Relaxed crystal structures

BaSrNi2O6 (P-6m2), relaxed in r2SCAN+U:
{"group": "P-6m2", "cell": {"a": 5.527, "c": 4.758}, "sites": [["Ba", "1a", 0, 0, 0], ["Sr", "1d", "1/3", "2/3", 0.5], ["Ni", "2i", "2/3", "1/3", 0.2498], ["O", "3j", 0.5162, 0.4838, 0], ["O", "3k", 0.8164, 0.1836, 0.5]]}

La2NiO4 (Immm), relaxed in r2SCAN+U:
{"group": "Immm", "cell": {"a": 3.948, "b": 4.107, "c": 12.521}, "sites": [["La", "4i", 0, 0, 0.3516], ["Ni", "2a", 0, 0, 0], ["O", "2b", 0, 0.5, 0.5], ["O", "2d", 0.5, 0, 0.5], ["O", "4j", 0.5, 0, 0.2456]]}

Ba2CeNiO6 (Fm-3m), relaxed in r2SCAN+U:
{"group": "Fm-3m", "cell": {"a": 8.222}, "sites": [["Ba", "8c", 0.25, 0.25, 0.25], ["Ni", "4a", 0, 0, 0], ["Ce", "4b", 0.5, 0.5, 0.5], ["O", "24e", 0.2314, 0, 0]]}

Sr2NiZrO6 (R-3), relaxed in r2SCAN+U:
{"group": "R-3", "cell": {"a": 5.55, "c": 13.566}, "sites": [["Sr", "6c", 0, 0, 0.2498], ["Ni", "3a", 0, 0, 0], ["Zr", "3b", 0, 0, 0.5], ["O", "18f", 0.5262, 0.0163, 0.254]]}

Ba2NiThO6 (Fm-3m), relaxed in r2SCAN+U:
{"group": "Fm-3m", "cell": {"a": 8.319}, "sites": [["Ba", "8c", 0.25, 0.25, 0.25], ["Ni", "4a", 0, 0, 0], ["Th", "4b", 0.5, 0.5, 0.5], ["O", "24e", 0.2287, 0, 0]]}

Sr2NiTiO6 (Fm-3m), relaxed in r2SCAN+U:
{"group": "Fm-3m", "cell": {"a": 7.644}, "sites": [["Sr", "8c", 0.25, 0.25, 0.25], ["Ni", "4a", 0, 0, 0], ["Ti", "4b", 0.5, 0.5, 0.5], ["O", "24e", 0.2453, 0, 0]]}

Sr2CeNiO6 (P21/c), relaxed in r2SCAN+U:
{"group": "P2_1/n", "cell": {"a": 5.73, "b": 5.675, "c": 8.039, "beta": 89.6}, "sites": [["Sr", "4e", 0.9961, 0.5115, 0.2475], ["Ni", "2a", 0, 0, 0], ["Ce", "2d", 0, 0, 0.5], ["O", "4e", 0.0522, 0.9964, 0.2305], ["O", "4e", 0.7558, 0.7828, 0.0278], ["O", "4e", 0.2146, 0.7528, 0.9727]]}

Ba2NiO3 (Immm), relaxed in r2SCAN+U:
{"group": "Immm", "cell": {"a": 3.892, "b": 3.916, "c": 13.023}, "sites": [["Ba", "4i", 0, 0, 0.3554], ["Ni", "2a", 0, 0, 0], ["O", "4i", 0, 0, 0.1463], ["O", "2d", 0, 0.5, 0]]}
